Relaxed structures: SrRuP2O8

The amount of N in SrRuP2O8 was varied, by putting it in place of one O atom (site 1 of 3) in cells of 48 and 12 atoms. In each cell the atoms and the lattice relaxed.

SrRuP2O8 (C2/m), spin-polarized, relaxed in LDA (VASP):
{"group": "C2/m", "cell": {"a": 7.831, "b": 5.195, "c": 7.259, "beta": 94.05}, "sites": [["O", "4i", 0.1967, 0.5, 0.0968], ["O", "4i", 0.2442, 0, 0.5435], ["O", "8j", 0.0141, 0.2553, 0.3001], ["P", "4i", 0.1278, 0.5, 0.2855], ["Ru", "2c", 0, 0, 0.5], ["Sr", "2a", 0, 0, 0]]}

N substituting for O (site 1 of 3) in SrRuP2O8 (C2/m), 3.12% N, spin-polarized, relaxed in r2SCAN (our DFT code):
48
Lattice="0.4787 5.2318 -7.4166 0.4787 -5.2318 -7.4166 -7.953 -5.2318 0.0787" pbc="T T T"
O -6.99 -6.579 -12.556
O -3.014 -3.958 -12.561
O -6.99 -3.884 -12.556
O -3.015 -1.277 -12.556
O -1.15 0 -11.488
O -5.159 -2.649 -11.418
Ru -3.252 -2.603 -11.092
Ru -7.139 -5.232 -11.042
O -1.358 -2.616 -10.759
N -5.431 -5.232 -10.722
O -3.531 -3.95 -9.609
O -3.501 -1.274 -9.611
O 0.45 -1.333 -9.615
O 0.45 1.333 -9.615
P -0.414 -2.616 -9.536
P -4.398 0 -9.508
P -0.414 2.616 -9.536
P -4.372 -5.232 -9.435
O -1.054 -2.671 -8.174
O -1.054 2.671 -8.174
O -4.992 -5.232 -8.068
O -5.036 0 -8.144
Sr 0.429 -5.232 -7.438
Sr -3.487 -2.597 -7.362
Sr -3.487 2.597 -7.362
Sr -7.468 -5.232 -7.322
O -5.937 -7.807 -6.591
O -2.017 -5.232 -6.645
O -5.937 -2.657 -6.591
O -1.966 0 -6.615
P -2.593 -5.232 -5.251
P -6.577 -7.849 -5.23
P -6.577 -2.615 -5.23
P -2.597 0 -5.246
O -7.47 -6.576 -5.095
O -3.494 -3.955 -5.139
O -7.47 -3.888 -5.095
O -3.493 -1.274 -5.145
O -5.637 -2.583 -4.002
O -1.673 0 -4.019
Ru -3.731 -2.629 -3.676
Ru -7.708 -5.232 -3.633
O -5.793 -5.232 -3.327
O -1.836 -2.615 -3.342
O 0.014 -1.351 -2.255
O 0.014 1.351 -2.255
O -3.98 -3.957 -2.194
O -4.01 -1.282 -2.193

N substituting for O (site 1 of 3) in SrRuP2O8 (C2/m), 3.12% N, spin-polarized, relaxed in PBEsol (our DFT code):
48
Lattice="0.4403 5.2251 -7.3647 0.4403 -5.2251 -7.3647 -7.9753 -5.2251 0.0355" pbc="T T T"
O -7.07 -6.56 -12.511
O -7.07 -3.891 -12.511
O -3.077 -3.947 -12.495
O -3.09 -1.279 -12.488
O -5.23 -2.657 -11.355
O -1.211 0 -11.411
Ru -7.237 -5.225 -11.006
Ru -3.321 -2.605 -11.034
N -5.519 -5.225 -10.676
O -1.422 -2.612 -10.71
O -3.597 -3.94 -9.569
O -3.57 -1.279 -9.565
P -0.485 -2.616 -9.476
O 0.38 -1.321 -9.543
P -4.478 0 -9.465
O 0.38 1.321 -9.543
P -0.485 2.616 -9.476
P -4.455 -5.225 -9.403
O -1.12 -2.686 -8.104
O -5.119 0 -8.095
O -1.12 2.686 -8.104
O -5.055 -5.225 -8.016
Sr 0.383 -5.225 -7.392
Sr -7.512 -5.225 -7.308
Sr -3.538 -2.606 -7.333
Sr -3.538 2.606 -7.333
O -5.971 -7.796 -6.6
O -2.043 -5.225 -6.636
O -5.971 -2.654 -6.6
O -1.976 0 -6.605
P -6.606 -7.844 -5.227
P -2.62 -5.225 -5.234
P -6.606 -2.607 -5.227
P -2.61 0 -5.229
O -7.51 -6.565 -5.096
O -7.51 -3.885 -5.096
O -3.53 -3.946 -5.123
O -3.517 -1.278 -5.13
O -5.67 -2.568 -3.99
O -1.686 0 -3.992
Ru -7.745 -5.225 -3.651
Ru -3.761 -2.621 -3.67
O -5.833 -5.225 -3.348
O -1.862 -2.613 -3.345
O -4.01 -3.946 -2.201
O -4.037 -1.286 -2.204
O 0.003 -1.346 -2.246
O 0.003 1.346 -2.246

N substituting for O (site 1 of 3) in SrRuP2O8 (C2/m), 3.12% N, spin-polarized, relaxed in HSE06 (our DFT code):
48
Lattice="0.4385 5.2086 -7.4555 0.4385 -5.2086 -7.4555 -8.0201 -5.2086 0.0317" pbc="T T T"
O -7.076 -6.549 -12.651
O -7.076 -3.868 -12.651
O -3.069 -3.936 -12.63
O -3.071 -1.276 -12.625
O -1.187 0 -11.596
O -5.228 -2.634 -11.546
Ru -3.347 -2.589 -11.173
Ru -7.257 -5.209 -11.149
N -5.582 -5.209 -10.787
O -1.48 -2.606 -10.789
O -3.666 -3.929 -9.699
O -3.639 -1.273 -9.702
O 0.36 -1.328 -9.694
O 0.36 1.328 -9.694
P -0.506 -2.602 -9.595
P -4.528 0 -9.585
P -0.506 2.602 -9.595
P -4.493 -5.209 -9.512
O -5.118 -5.209 -8.155
O -1.129 -2.644 -8.228
O -5.151 0 -8.219
O -1.129 2.644 -8.228
Sr 0.387 -5.209 -7.47
Sr -3.555 -2.581 -7.419
Sr 0.431 0 -7.449
Sr -3.555 2.581 -7.419
O -5.997 -7.773 -6.659
O -2.058 -5.209 -6.691
O -5.997 -2.644 -6.659
O -2.01 0 -6.666
P -6.627 -7.811 -5.297
P -2.612 -5.209 -5.292
P -6.627 -2.607 -5.297
P -2.621 0 -5.292
O -7.513 -6.538 -5.156
O -7.513 -3.879 -5.156
O -3.509 -3.932 -5.17
O -3.507 -1.273 -5.175
O -5.667 -2.574 -4.091
O -1.663 0 -4.096
Ru -7.796 -5.209 -3.701
Ru -3.785 -2.62 -3.718
O -5.912 -5.209 -3.339
O -1.919 -2.603 -3.333
O -0.055 -1.335 -2.281
O -0.055 1.335 -2.281
O -4.077 -3.936 -2.247
O -4.104 -1.279 -2.244

N substituting for O (site 1 of 3) in SrRuP2O8 (C2/m), 12.5% N, spin-polarized, relaxed in r2SCAN (our DFT code):
12
Lattice="3.9666 -2.6149 -0.0481 3.9666 2.6149 -0.0481 -0.494 0 7.4927" pbc="T T T"
Sr 7.915 0 -0.068
O 5.462 0 0.682
P 4.862 0 2.069
O 3.97 -1.276 2.18
O 3.97 1.276 2.18
O 5.818 0 3.268
Ru -0.137 0 3.73
N 1.558 0 4.078
O 3.435 -1.289 5.203
O 3.435 1.289 5.203
P 2.619 0 5.375
O 1.974 0 6.734

N substituting for O (site 1 of 3) in SrRuP2O8 (C2/m), 12.5% N, spin-polarized, relaxed in PBEsol (our DFT code):
12
Lattice="3.9847 -2.606 -0.031 3.9847 2.606 -0.031 -0.4643 0 7.4592" pbc="T T T"
Sr 7.955 0 -0.038
O 5.515 0 0.685
P 4.912 0 2.078
O 4.017 -1.284 2.185
O 4.017 1.284 2.185
O 5.873 0 3.286
Ru -0.134 0 3.717
N 1.568 0 4.074
O 3.456 -1.299 5.196
O 3.456 1.299 5.196
P 2.631 0 5.357
O 1.998 0 6.732

N substituting for O (site 1 of 3) in SrRuP2O8 (C2/m), 12.5% N, spin-polarized, relaxed in LDA (VASP):
12
Lattice="3.9216 -2.5871 -0.0448 3.9216 2.5871 -0.0448 -0.4837 0 7.3591" pbc="T T T"
Sr 7.834 0 -0.071
O 5.408 0 0.639
P 4.799 0 2.023
O 3.914 -1.278 2.134
O 3.914 1.278 2.134
O 5.749 0 3.236
Ru -0.152 0 3.668
N 1.553 0 3.999
O 3.414 -1.294 5.122
O 3.414 1.294 5.122
P 2.593 0 5.28
O 1.962 0 6.651
